Relaxed point defects in Be8S5Se3 (P3m1)

Each is one defect in a periodic cell, named by the atoms that it adds and removes. Nearby atoms may have rearranged, and its site needn't be the most stable one. Unless it was free, the lattice is the bulk crystal's, which may come from another functional.

One interstitial S atom (Be56S36Se21, charge -1, atomic moments summing to 0.7 μB), loosely relaxed in r2SCAN:
113
Lattice="-7.0279 -6.0863 0 -8.7848 3.0432 0 -1.757 3.0432 -23.1565" pbc="T T T"
Be -12.291 -1.018 -23.14
Be -8.78 -1.019 -23.142
Be -14.046 2.02 -23.14
Be -10.537 2.021 -23.142
Be -7.023 2.021 -23.141
Be -3.506 2.023 -23.141
Be -8.78 5.065 -23.143
S -12.293 -1.018 -21.033
S -8.78 -1.018 -21.034
S -14.051 2.023 -21.033
S -10.538 2.026 -21.034
S -7.024 2.024 -21.033
S -3.508 2.026 -21.034
S -8.781 5.068 -21.035
Be -10.536 -2.028 -20.339
Be -7.024 -2.029 -20.339
Be -12.294 1.015 -20.341
Be -8.782 1.015 -20.34
Be -5.264 1.014 -20.342
Be -10.537 4.06 -20.34
Be -7.024 4.06 -20.342
S -10.543 -2.029 -18.23
S -7.032 -2.029 -18.229
S -12.302 1.016 -18.233
S -8.791 1.016 -18.232
S -5.27 1.012 -18.235
S -10.543 4.062 -18.231
S -7.03 4.063 -18.234
Be -15.818 -1.017 -17.521
Be -12.3 -1.016 -17.532
Be -8.789 -1.019 -17.522
Be -5.277 -1.023 -17.528
Be -10.552 2.032 -17.532
Be -7.029 2.027 -17.546
Be -3.517 2.023 -17.527
S -7.026 2.03 -15.456
S -15.817 -1.015 -15.417
S -12.299 -1.012 -15.434
S -8.791 -1.013 -15.421
S -5.279 -1.028 -15.427
S -10.561 2.043 -15.435
S -3.523 2.023 -15.426
Be -8.794 1.048 -14.762
Be -14.048 -2.031 -14.734
Be -10.553 -2.032 -14.714
Be -7.035 -2.027 -14.689
Be -12.302 1.016 -14.713
Be -5.285 1.002 -14.734
Be -10.55 4.074 -14.696
S -8.812 1.094 -12.694
S -14.034 -2.047 -12.65
S -10.568 -2.045 -12.626
S -7.065 -2.03 -12.589
S -12.305 1.011 -12.612
S -5.312 0.975 -12.648
S -1.778 1.052 -12.593
Be -5.305 -1.062 -11.922
Be -15.771 -1.05 -11.871
Be -12.3 -1.035 -11.907
Be -8.868 -0.918 -11.94
Be -7.041 2.007 -11.937
Be -3.6 1.996 -11.872
Be -10.566 2.079 -11.905
S -9.265 -0.411 -10.011
S -15.476 -1.352 -9.813
S -5.306 -1.163 -9.804
S -12.299 -1.039 -9.796
S -7.039 1.925 -9.813
S -3.88 1.869 -9.817
S -10.651 2.236 -9.796
S -8.616 -2.692 -9.671
Be -10.507 -1.991 -9.155
Be -1.884 1.281 -9.176
Be -6.756 -2.438 -9.061
Be -13.827 -2.217 -9.1
Be -5.436 0.814 -9.117
Be -12.286 1.013 -9.148
Be -8.885 1.319 -9.103
Se -10.525 -2.02 -6.882
Se -12.267 1.006 -6.873
Se -8.77 1.041 -6.867
Se -5.275 0.971 -6.85
Se -1.749 1.04 -6.887
Se -13.995 -2.066 -6.84
Se -6.949 -2.063 -6.838
Be -10.537 -4.061 -6.107
Be -6.999 -4.092 -6.08
Be -12.261 -1.023 -6.063
Be -8.75 -1.033 -6.144
Be -10.531 2.045 -6.092
Be -5.228 -1.045 -6.042
Be -7.004 2.002 -6.048
Se -8.758 -1.021 -3.862
Se -10.527 -4.067 -3.841
Se -7.006 -4.077 -3.827
Se -12.275 -1.021 -3.817
Se -5.244 -1.026 -3.806
Se -10.525 2.025 -3.836
Se -7.008 2.015 -3.811
Be -10.511 -2.031 -3.052
Be -8.769 -5.073 -3.041
Be -14.033 -2.033 -3.03
Be -7.011 -2.035 -3.046
Be -3.486 -2.03 -3.027
Be -8.769 1.007 -3.044
Be -5.245 1.013 -3.029
Se -8.778 -5.071 -0.798
Se -14.046 -2.027 -0.792
Se -10.53 -2.029 -0.805
Se -7.021 -2.029 -0.801
Se -3.503 -2.03 -0.791
Se -8.777 1.011 -0.799
Se -5.259 1.015 -0.791

One interstitial Se atom (Be56S35Se22, charge -2), loosely relaxed in r2SCAN:
113
Lattice="-7.0279 -6.0863 0 -8.7848 3.0432 0 -1.757 3.0432 -23.1565" pbc="T T T"
S -12.288 -1.013 -21.057
S -8.777 -1.013 -21.057
S -14.047 2.028 -21.056
S -10.534 2.031 -21.057
S -7.022 2.03 -21.054
S -3.504 2.032 -21.055
S -8.777 5.074 -21.057
Be -10.531 -2.022 -20.356
Be -7.02 -2.023 -20.357
Be -12.289 1.021 -20.36
Be -8.779 1.02 -20.358
Be -5.26 1.02 -20.359
Be -10.532 4.066 -20.357
Be -7.019 4.067 -20.36
S -10.535 -2.022 -18.254
S -7.027 -2.022 -18.254
S -12.295 1.022 -18.26
S -8.786 1.021 -18.258
S -5.264 1.02 -18.258
S -10.539 4.069 -18.254
S -7.023 4.07 -18.259
Be -7.026 2.034 -17.561
Be -15.811 -1.01 -17.532
Be -12.29 -1.009 -17.546
Be -8.782 -1.011 -17.532
Be -5.271 -1.017 -17.547
Be -10.545 2.038 -17.546
Be -3.511 2.033 -17.531
S -12.278 -1.002 -15.463
S -5.27 -1.021 -15.463
S -10.551 2.048 -15.463
S -7.027 2.036 -15.486
S -15.805 -1.012 -15.445
S -8.779 -1.001 -15.445
S -3.516 2.036 -15.444
Be -14.022 -2.024 -14.754
Be -5.288 1.009 -14.755
Be -8.79 1.054 -14.753
Be -10.53 -2.015 -14.701
Be -7.025 -2.022 -14.702
Be -12.295 1.027 -14.732
Be -10.54 4.078 -14.7
S -13.978 -2.037 -12.698
S -12.298 1.026 -12.65
S -5.327 0.971 -12.698
S -8.812 1.099 -12.693
S -10.514 -2.027 -12.627
S -7.044 -2.031 -12.63
S -1.759 1.054 -12.627
Be -7.031 2.036 -11.953
Be -5.311 -1.066 -11.938
Be -12.23 -1.02 -11.938
Be -3.607 1.962 -11.852
Be -10.57 2.105 -11.942
Be -15.716 -1.042 -11.836
Be -8.806 -0.893 -11.849
S -15.178 -1.327 -9.882
S -8.829 -0.328 -9.883
S -4.095 1.676 -9.887
Se -8.757 -3.046 -9.783
S -5.357 -1.246 -9.835
S -12.035 -0.98 -9.834
S -7.039 2.022 -9.841
S -10.685 2.248 -9.843
Be -6.811 -2.536 -9.163
Be -13.574 -2.171 -9.19
Be -10.187 -1.62 -9.171
Be -5.618 0.699 -9.184
Be -12.284 1.023 -9.2
Be -2.303 1.122 -9.153
Be -8.903 1.489 -9.184
Se -13.965 -2.054 -6.886
Se -6.987 -2.064 -6.905
Se -10.508 -1.991 -6.904
Se -12.288 1.016 -6.895
Se -5.321 0.963 -6.882
Se -1.792 1.015 -6.9
Se -8.797 1.094 -6.883
Be -10.569 -4.051 -6.178
Be -7.006 -4.096 -6.186
Be -8.749 -0.995 -6.186
Be -5.267 -1.052 -6.095
Be -12.256 -1.01 -6.097
Be -10.562 2.048 -6.095
Be -7.021 2.025 -6.084
Se -10.542 -4.055 -3.875
Se -7.016 -4.074 -3.879
Se -8.762 -1.013 -3.879
Se -12.282 -1.012 -3.836
Se -5.255 -1.025 -3.834
Se -10.538 2.025 -3.834
Se -7.018 2.026 -3.827
Be -8.779 -5.061 -3.086
Be -14.046 -2.022 -3.068
Be -10.517 -2.024 -3.085
Be -7.018 -2.037 -3.087
Be -8.773 1.011 -3.068
Be -5.254 1.018 -3.067
Be -3.5 -2.027 -3.05
Se -8.778 -5.066 -0.825
Se -14.05 -2.023 -0.815
Se -10.532 -2.025 -0.824
Se -7.022 -2.025 -0.825
Se -3.507 -2.024 -0.805
Se -8.779 1.016 -0.816
Se -5.261 1.018 -0.815
Be -10.533 -4.058 -0.01
Be -7.025 -4.058 -0.01
Be -12.292 -1.019 -0.008
Be -8.779 -1.019 -0.01
Be -5.269 -1.017 -0.006
Be -1.75 -1.013 -0.008
Be -7.023 2.027 -0.01

One interstitial Se atom (Be56S35Se22, charge -1, atomic moments summing to 0.7 μB), loosely relaxed in r2SCAN:
113
Lattice="-7.0279 -6.0863 0 -8.7848 3.0432 0 -1.757 3.0432 -23.1565" pbc="T T T"
S -12.282 -1.014 -21.061
S -8.771 -1.014 -21.061
S -14.04 2.026 -21.06
S -10.527 2.029 -21.062
S -7.014 2.028 -21.06
S -3.497 2.03 -21.06
S -8.771 5.072 -21.061
Be -10.526 -2.023 -20.365
Be -7.014 -2.024 -20.365
Be -12.283 1.02 -20.368
Be -8.772 1.019 -20.366
Be -5.254 1.018 -20.369
Be -10.526 4.063 -20.366
Be -7.013 4.065 -20.369
S -10.534 -2.022 -18.257
S -7.022 -2.022 -18.257
S -12.291 1.023 -18.263
S -8.781 1.022 -18.26
S -5.26 1.018 -18.263
S -10.534 4.069 -18.259
S -7.021 4.069 -18.263
Be -12.292 -1.009 -17.561
Be -8.78 -1.012 -17.55
Be -5.266 -1.016 -17.558
Be -10.542 2.039 -17.561
Be -7.019 2.034 -17.575
Be -3.508 2.031 -17.554
Be -15.809 -1.01 -17.549
S -12.29 -1.001 -15.464
S -8.783 -1.002 -15.451
S -5.267 -1.018 -15.46
S -7.015 2.04 -15.486
S -3.515 2.034 -15.454
S -10.551 2.054 -15.464
S -15.808 -1.007 -15.447
Be -14.038 -2.022 -14.765
Be -5.276 1.011 -14.764
Be -8.784 1.061 -14.794
Be -10.546 -2.021 -14.744
Be -7.022 -2.016 -14.727
Be -12.291 1.026 -14.742
Be -10.542 4.085 -14.722
S -14.024 -2.039 -12.681
S -10.565 -2.038 -12.657
S -5.305 0.982 -12.677
S -8.802 1.109 -12.728
S -7.047 -2.017 -12.633
S -12.293 1.02 -12.64
S -1.773 1.065 -12.619
Be -5.294 -1.055 -11.957
Be -8.865 -0.907 -11.965
Be -7.034 2.015 -11.968
Be -15.756 -1.041 -11.893
Be -12.293 -1.026 -11.941
Be -3.598 2.003 -11.893
Be -10.557 2.093 -11.936
S -9.328 -0.345 -10.056
Se -8.609 -2.677 -9.763
S -15.439 -1.358 -9.837
S -5.279 -1.16 -9.834
S -12.311 -1.024 -9.823
S -7.04 1.922 -9.841
S -3.921 1.87 -9.832
S -10.651 2.26 -9.82
Be -10.562 -1.926 -9.155
Be -12.271 1.027 -9.171
Be -1.986 1.233 -9.171
Be -6.664 -2.456 -9.063
Be -13.808 -2.228 -9.12
Be -5.457 0.801 -9.136
Be -8.886 1.348 -9.128
Se -13.987 -2.071 -6.86
Se -6.937 -2.066 -6.857
Se -10.529 -2.018 -6.9
Se -12.26 1.007 -6.893
Se -8.768 1.044 -6.892
Se -5.278 0.968 -6.869
Se -1.753 1.04 -6.903
Be -8.746 -1.032 -6.175
Be -10.542 -4.063 -6.126
Be -6.993 -4.095 -6.104
Be -12.261 -1.02 -6.076
Be -5.221 -1.046 -6.057
Be -10.527 2.044 -6.106
Be -7.004 2 -6.064
Se -10.524 -4.064 -3.862
Se -7.002 -4.078 -3.851
Se -8.748 -1.022 -3.89
Se -10.52 2.023 -3.853
Se -12.272 -1.02 -3.836
Se -5.237 -1.028 -3.827
Se -7.001 2.013 -3.83
Be -8.765 -5.073 -3.064
Be -14.029 -2.034 -3.052
Be -10.503 -2.028 -3.076
Be -7.004 -2.036 -3.068
Be -8.762 1.004 -3.066
Be -3.48 -2.031 -3.044
Be -5.239 1.011 -3.048
Se -8.769 -5.072 -0.823
Se -14.038 -2.028 -0.816
Se -10.522 -2.027 -0.83
Se -7.012 -2.029 -0.824
Se -3.494 -2.029 -0.812
Se -8.77 1.013 -0.824
Se -5.251 1.017 -0.813
Be -10.523 -4.06 -0.01
Be -7.014 -4.062 -0.01
Be -12.28 -1.023 -0.009
Be -8.771 -1.02 -0.012
Be -5.257 -1.021 -0.009
Be -1.739 -1.019 -0.008
Be -7.015 2.023 -0.01

One interstitial Be atom (Be57S35Se21, charge +2), loosely relaxed in r2SCAN:
113
Lattice="-7.0279 -6.0863 0 -8.7848 3.0432 0 -1.757 3.0432 -23.1565" pbc="T T T"
Be -8.791 -1.061 -23.095
Be -12.305 -1.021 -23.123
Be -14.063 2.022 -23.123
Be -10.585 2.042 -23.095
Be -6.998 2.044 -23.094
Be -3.52 2.023 -23.128
Be -8.789 5.065 -23.122
S -12.3 -1.018 -21.046
S -8.787 -1.029 -21.029
S -14.059 2.024 -21.047
S -10.553 2.029 -21.029
S -7.021 2.028 -21.029
S -3.516 2.024 -21.049
S -8.785 5.066 -21.045
Be -10.547 -2.033 -20.337
Be -7.025 -2.034 -20.336
Be -12.306 1.013 -20.337
Be -8.786 1.014 -20.335
Be -5.265 1.012 -20.337
Be -10.544 4.064 -20.337
Be -7.027 4.063 -20.336
S -10.548 -2.031 -18.241
S -7.03 -2.031 -18.24
S -12.305 1.012 -18.241
S -8.789 1.012 -18.242
S -5.273 1.011 -18.242
S -10.545 4.059 -18.242
S -7.032 4.058 -18.241
Be -15.818 -1.019 -17.554
Be -12.305 -1.02 -17.555
Be -8.79 -1.022 -17.556
Be -5.276 -1.021 -17.554
Be -10.548 2.024 -17.558
Be -7.032 2.023 -17.558
Be -3.519 2.023 -17.555
S -15.816 -1.019 -15.439
S -12.302 -1.02 -15.443
S -8.788 -1.02 -15.441
S -5.274 -1.02 -15.439
S -10.545 2.024 -15.445
S -7.031 2.024 -15.445
S -3.518 2.023 -15.443
Be -14.056 -2.031 -14.774
Be -10.546 -2.031 -14.774
Be -7.03 -2.03 -14.778
Be -12.299 1.012 -14.774
Be -8.787 1.016 -14.775
Be -5.274 1.016 -14.774
Be -10.547 4.055 -14.773
S -14.059 -2.032 -12.642
S -10.551 -2.032 -12.642
S -7.034 -2.03 -12.632
S -12.301 1.011 -12.642
S -8.791 1.018 -12.642
S -5.278 1.017 -12.642
S -1.768 1.011 -12.641
Be -15.821 -1.038 -12.002
Be -12.306 -1.02 -11.981
Be -8.808 -1.01 -12.002
Be -5.262 -1.011 -12.002
Be -10.549 2.023 -11.979
Be -7.035 2.024 -11.981
Be -3.522 2.024 -11.98
S -7.035 -4.079 -9.841
S -12.299 -1.021 -9.831
S -8.802 -1.01 -9.841
S -5.261 -1.012 -9.841
S -10.548 2.024 -9.828
S -7.034 2.029 -9.831
S -3.523 2.021 -9.83
Be -7.03 -2.031 -9.536
Be -14.044 -2.029 -9.189
Be -10.554 -2.043 -9.189
Be -12.291 1.001 -9.187
Be -8.785 1.031 -9.187
Be -5.283 1.027 -9.189
Be -1.778 1.008 -9.187
Se -14.05 -2.034 -6.907
Se -10.56 -2.04 -6.906
Se -7.037 -2.028 -6.912
Se -12.293 1.005 -6.904
Se -8.792 1.031 -6.904
Se -5.283 1.03 -6.906
Se -1.78 1.005 -6.904
Be -7.039 -4.142 -6.163
Be -8.86 -0.981 -6.163
Be -5.214 -0.981 -6.164
Be -10.553 -4.066 -6.095
Be -12.305 -1.022 -6.096
Be -10.551 2.021 -6.088
Be -7.039 2.026 -6.095
Be -7.029 -2.037 -4.811
Se -10.564 -4.088 -3.857
Se -12.273 -1.027 -3.857
Se -7.044 2.052 -3.856
Se -7.031 -4.056 -3.832
Se -8.776 -1.026 -3.829
Se -5.283 -1.029 -3.832
Se -10.543 2.021 -3.846
Be -8.844 -5.087 -2.998
Be -10.57 -2.09 -3
Be -3.469 -2.076 -2.997
Be -13.993 -2.02 -2.999
Be -8.767 1.077 -2.994
Be -5.314 1.068 -3
Be -7.033 -2.026 -2.739
Se -8.791 -5.071 -0.809
Se -14.058 -2.027 -0.809
Se -10.548 -2.033 -0.81
Se -3.519 -2.03 -0.808
Se -8.786 1.016 -0.807
Se -5.278 1.016 -0.811
Se -7.033 -2.028 -0.667

S in place of one Be atom (Be55S36Se21, charge +2), relaxed in r2SCAN:
112
Lattice="-7.0279 -6.0863 0 -8.7848 3.0432 0 -1.757 3.0432 -23.1565" pbc="T T T"
Be -8.787 -1.097 -23.069
Be -12.298 -1.015 -23.106
Be -14.059 2.022 -23.103
Be -3.515 2.028 -23.112
Be -10.615 2.067 -23.064
Be -6.958 2.066 -23.063
Be -8.783 5.065 -23.108
S -12.296 -1.014 -21.034
S -8.784 -1.032 -21.005
S -14.056 2.025 -21.032
S -10.555 2.036 -21.002
S -7.012 2.034 -21.001
S -3.512 2.027 -21.038
S -8.781 5.067 -21.035
Be -10.551 -2.034 -20.313
Be -7.016 -2.036 -20.313
Be -12.309 1.013 -20.311
Be -8.783 1.017 -20.306
Be -5.255 1.01 -20.312
Be -10.541 4.075 -20.312
Be -7.022 4.073 -20.312
S -10.545 -2.028 -18.228
S -7.026 -2.028 -18.228
S -12.301 1.015 -18.227
S -8.785 1.016 -18.225
S -5.268 1.014 -18.227
S -10.542 4.063 -18.228
S -7.028 4.062 -18.227
Be -15.814 -1.016 -17.532
Be -12.301 -1.017 -17.532
Be -8.786 -1.02 -17.535
Be -5.272 -1.018 -17.533
Be -10.545 2.028 -17.535
Be -7.026 2.027 -17.535
Be -3.515 2.026 -17.532
S -15.81 -1.016 -15.431
S -12.297 -1.016 -15.431
S -8.783 -1.017 -15.433
S -5.269 -1.016 -15.432
S -10.54 2.027 -15.433
S -7.026 2.027 -15.433
S -3.512 2.027 -15.432
Be -14.053 -2.026 -14.756
Be -10.538 -2.026 -14.756
Be -7.025 -2.026 -14.755
Be -12.296 1.017 -14.756
Be -8.782 1.016 -14.757
Be -5.268 1.016 -14.756
Be -10.538 4.06 -14.755
S -14.055 -2.027 -12.636
S -10.54 -2.026 -12.636
S -7.027 -2.026 -12.634
S -12.298 1.017 -12.636
S -8.784 1.016 -12.636
S -5.27 1.016 -12.636
S -1.756 1.017 -12.636
Be -15.813 -1.016 -11.975
Be -12.298 -1.017 -11.979
Be -8.785 -1.016 -11.975
Be -5.271 -1.016 -11.975
Be -10.542 2.027 -11.978
Be -7.028 2.027 -11.978
Be -3.514 2.027 -11.977
S -7.024 -4.06 -9.832
S -12.294 -1.017 -9.84
S -8.781 -1.015 -9.831
S -5.267 -1.015 -9.831
S -10.539 2.028 -9.838
S -7.023 2.028 -9.838
S -3.512 2.028 -9.838
Be -14.047 -2.028 -9.211
Be -10.54 -2.028 -9.212
Be -7.023 -2.028 -9.215
Be -12.292 1.013 -9.214
Be -8.779 1.022 -9.213
Be -5.266 1.021 -9.209
Be -1.757 1.016 -9.211
Se -14.039 -2.034 -6.925
Se -10.552 -2.03 -6.921
Se -7.025 -2.03 -6.902
Se -12.284 1.005 -6.925
Se -8.783 1.039 -6.924
Se -5.265 1.033 -6.917
Se -1.773 1.014 -6.926
Be -7.027 -4.087 -6.227
Be -8.795 -1.002 -6.244
Be -5.254 -1.009 -6.239
Be -10.538 -4.054 -6.129
Be -12.301 -1.02 -6.135
Be -10.548 2.03 -6.149
Be -7.025 2.025 -6.136
Se -8.928 -0.916 -3.951
Se -7.009 -4.27 -3.946
Se -10.526 -4.052 -3.86
Se -12.293 -1.021 -3.866
Se -5.113 -0.942 -3.947
Se -10.567 2.029 -3.874
Se -7.022 2.011 -3.866
Be -8.826 -5.093 -2.99
Be -13.989 -2.06 -2.985
Be -10.588 -2.056 -2.986
Be -3.479 -2.078 -2.976
S -7.039 -2.003 -3.029
Be -8.78 1.086 -2.988
Be -5.257 1.077 -2.987
Se -8.787 -5.067 -0.802
Se -14.05 -2.028 -0.797
Se -10.541 -2.027 -0.8
Se -3.514 -2.032 -0.795
Se -8.784 1.022 -0.802
Se -5.269 1.017 -0.8
Se -7.029 -2.022 -0.493

S in place of one Be atom (Be55S36Se21, charge -2), loosely relaxed in r2SCAN:
112
Lattice="-7.0279 -6.0863 0 -8.7848 3.0432 0 -1.757 3.0432 -23.1565" pbc="T T T"
Be -8.782 -1.017 -23.149
Be -14.056 2.023 -23.145
Be -8.783 5.07 -23.146
S -12.301 -1.012 -21.087
S -8.782 -1.011 -21.066
S -14.056 2.026 -21.061
S -10.541 2.034 -21.083
S -7.02 2.03 -21.086
S -3.513 2.028 -21.088
S -8.784 5.077 -21.063
Be -10.553 -2.028 -20.38
Be -12.288 1.016 -20.36
Be -8.781 1.038 -20.375
Be -5.265 1.022 -20.361
Be -10.545 4.065 -20.36
Be -7.023 4.059 -20.365
Be -7.029 -2.021 -20.306
S -10.575 -2.03 -18.312
S -12.281 1.006 -18.287
S -5.266 1.028 -18.286
S -8.786 1.059 -18.307
S -7.026 4.049 -18.294
S -10.564 4.066 -18.286
S -7.039 -2.019 -18.226
Be -12.327 -1.018 -17.559
Be -8.836 -0.981 -17.627
Be -7.017 2.021 -17.555
Be -3.521 2.039 -17.554
Be -15.815 -1.065 -17.517
Be -5.223 -0.998 -17.521
Be -10.553 2.051 -17.545
S -9.21 -0.765 -15.649
S -15.792 -1.211 -15.518
S -12.424 -1.015 -15.469
S -5.091 -0.947 -15.524
S -6.99 1.953 -15.465
S -10.572 2.106 -15.454
S -3.502 2.099 -15.464
Be -10.68 -1.975 -14.802
Be -5.209 0.954 -14.8
Be -12.299 1.055 -14.8
Be -8.84 1.114 -14.801
Be -7.088 3.996 -14.8
Be -10.513 4.121 -14.789
S -7.764 -1.616 -14.062
S -10.63 -2.029 -12.653
S -8.801 1.091 -12.655
S -14.027 -2.094 -12.629
S -12.231 1.008 -12.631
S -5.239 0.966 -12.633
S -1.744 1.051 -12.625
Be -8.737 -1.049 -12.438
S -6.794 -2.17 -12.19
Be -6.998 1.983 -11.973
Be -3.514 2.039 -11.972
Be -10.523 2.056 -11.954
Be -15.75 -1.13 -11.872
Be -12.311 -1.026 -11.949
Be -5.134 -1.036 -11.878
S -12.298 -1.025 -9.792
S -8.791 -1.013 -9.774
S -10.522 2.014 -9.793
S -6.999 1.993 -9.804
S -3.488 2.033 -9.804
S -7.009 -4.135 -9.725
S -5.198 -1.003 -9.728
Be -10.501 -2.007 -9.154
Be -7.036 -2.024 -9.198
Be -8.766 0.969 -9.151
Be -14.03 -2.069 -9.127
Be -12.262 1.003 -9.123
Be -5.23 1.021 -9.135
Be -1.75 0.987 -9.129
Se -14.039 -2.041 -6.858
Se -10.532 -2.038 -6.867
Se -7.014 -2.037 -6.881
Se -12.279 1 -6.855
Se -8.771 1.014 -6.865
Se -5.258 1.012 -6.862
Se -1.756 1.005 -6.859
Be -10.536 -4.065 -6.074
Be -7.02 -4.066 -6.092
Be -12.284 -1.035 -6.077
Be -8.771 -1.028 -6.095
Be -5.264 -1.032 -6.091
Be -10.527 2.014 -6.076
Be -7.019 2.014 -6.076
Se -10.531 -4.066 -3.836
Se -7.015 -4.069 -3.846
Se -12.288 -1.025 -3.84
Se -8.775 -1.022 -3.846
Se -5.259 -1.024 -3.845
Se -10.53 2.019 -3.839
Se -7.018 2.023 -3.839
Be -7.017 -2.032 -3.053
Be -8.77 -5.074 -3.045
Be -14.044 -2.03 -3.039
Be -10.529 -2.029 -3.044
Be -3.503 -2.033 -3.045
Be -8.771 1.011 -3.044
Be -5.261 1.012 -3.046
Se -8.78 -5.067 -0.825
Se -14.053 -2.026 -0.816
Se -10.539 -2.024 -0.824
Se -7.025 -2.028 -0.831
Se -3.512 -2.029 -0.824
Se -8.778 1.016 -0.824
Se -5.27 1.017 -0.826
Be -10.542 -4.061 -0.008
Be -8.783 -1.018 -0.005
Be -5.269 -1.018 -0.007
Be -1.756 -1.02 -0.009

S in place of one Be atom (Be55S36Se21, charge -4), loosely relaxed in r2SCAN:
112
Lattice="-7.0279 -6.0863 0 -8.7848 3.0432 0 -1.757 3.0432 -23.1565" pbc="T T T"
Be -8.787 -1.108 -23.051
Be -12.236 -0.903 -23.053
Be -8.748 5.132 -23.091
Be -10.62 2.13 -23.022
Be -8.709 1.064 -21.037
S -14.079 2.061 -21.013
S -3.528 2.057 -21.01
S -8.767 -1.126 -20.904
S -12.247 -0.94 -20.92
S -10.636 2.129 -20.893
S -8.767 5.089 -20.94
S -6.925 2.104 -20.82
Be -10.54 -2.025 -20.291
Be -7.005 -2.033 -20.293
Be -12.323 1.078 -20.288
Be -5.28 1.056 -20.308
Be -10.56 4.129 -20.303
Be -6.989 4.07 -20.312
S -10.547 4.092 -18.154
S -10.562 -2.023 -18.147
S -7.026 -2 -18.148
S -12.316 1.036 -18.144
S -8.812 1.022 -18.122
S -5.255 1.011 -18.144
S -7.04 4.097 -18.14
Be -7.074 2.015 -17.56
Be -15.819 -0.987 -17.508
Be -12.321 -1.004 -17.506
Be -8.804 -0.96 -17.515
Be -5.275 -1.003 -17.492
Be -10.517 2.021 -17.515
Be -3.525 2.031 -17.5
S -15.835 -1.016 -15.383
S -12.314 -1.013 -15.38
S -8.803 -1.028 -15.377
S -5.296 -1.018 -15.37
S -10.569 2.035 -15.377
S -7.039 2.03 -15.392
S -3.534 2.026 -15.379
Be -14.078 -2.034 -14.726
Be -10.556 -2.03 -14.716
Be -7.055 -2.034 -14.705
Be -12.318 1.02 -14.71
Be -8.8 1.016 -14.735
Be -5.297 1.021 -14.714
Be -10.564 4.059 -14.714
S -14.101 -2.042 -12.63
S -10.572 -2.049 -12.624
S -7.065 -2.049 -12.61
S -12.329 0.998 -12.62
S -8.814 0.997 -12.631
S -5.302 1.003 -12.618
S -1.787 1.004 -12.621
Be -12.34 -1.057 -11.948
Be -15.855 -1.041 -11.902
Be -8.825 -1.034 -11.915
Be -5.312 -1.036 -11.923
Be -10.564 2.015 -11.93
Be -7.068 2.013 -11.929
Be -3.541 2.004 -11.919
S -12.343 -1.086 -9.895
S -5.31 -1.051 -9.866
S -10.555 2.004 -9.874
S -7.064 2.01 -9.868
S -3.535 1.99 -9.851
S -7.081 -4.104 -9.826
S -8.832 -1.052 -9.85
Be -12.29 0.943 -9.26
Be -5.306 1.012 -9.177
Be -14.103 -2.054 -9.121
Be -10.592 -2.071 -9.141
Be -7.077 -2.068 -9.13
Be -8.797 0.984 -9.108
Be -1.809 0.96 -9.071
Se -12.287 0.897 -7.149
Se -10.624 -2.071 -6.967
Se -7.135 -2.087 -6.967
Se -8.877 1.039 -6.984
Se -5.309 1.015 -7.029
Se -14.124 -2.055 -6.933
Se -1.826 0.975 -6.865
Be -5.303 -1.123 -6.437
Be -8.903 -0.96 -6.191
Be -7.114 1.962 -6.175
Be -12.356 -1.046 -6.131
Be -10.588 -4.074 -6.048
Be -7.085 -4.107 -5.994
Be -2.41 -0.805 -5.654
Se -4.383 -0.819 -4.593
Se -8.985 -1.012 -4.114
Se -6.935 2.064 -4.006
Se -7 -3.891 -3.852
Se -12.329 -1.016 -3.9
Se -10.515 -4.033 -3.809
Se -10.2 2.034 -3.721
Be -5.271 0.78 -3.314
Be -14.132 -1.992 -3.166
Be -3.237 -2.015 -3.173
Be -8.679 -5.024 -3.124
Be -10.543 -1.989 -3.123
Be -7.995 0.454 -2.897
S -6.394 -0.769 -2.621
Se -3.534 -1.965 -0.921
Be -5.457 -0.865 -0.907
Se -8.783 -5.006 -0.788
Se -14.071 -1.978 -0.83
Se -10.526 -1.927 -0.805
Se -8.723 1.054 -0.749
Se -5.182 1.243 -0.639
Se -7.052 -2.03 -0.058
Be -1.776 -0.971 -0.057
Be -12.331 -0.943 -0.05
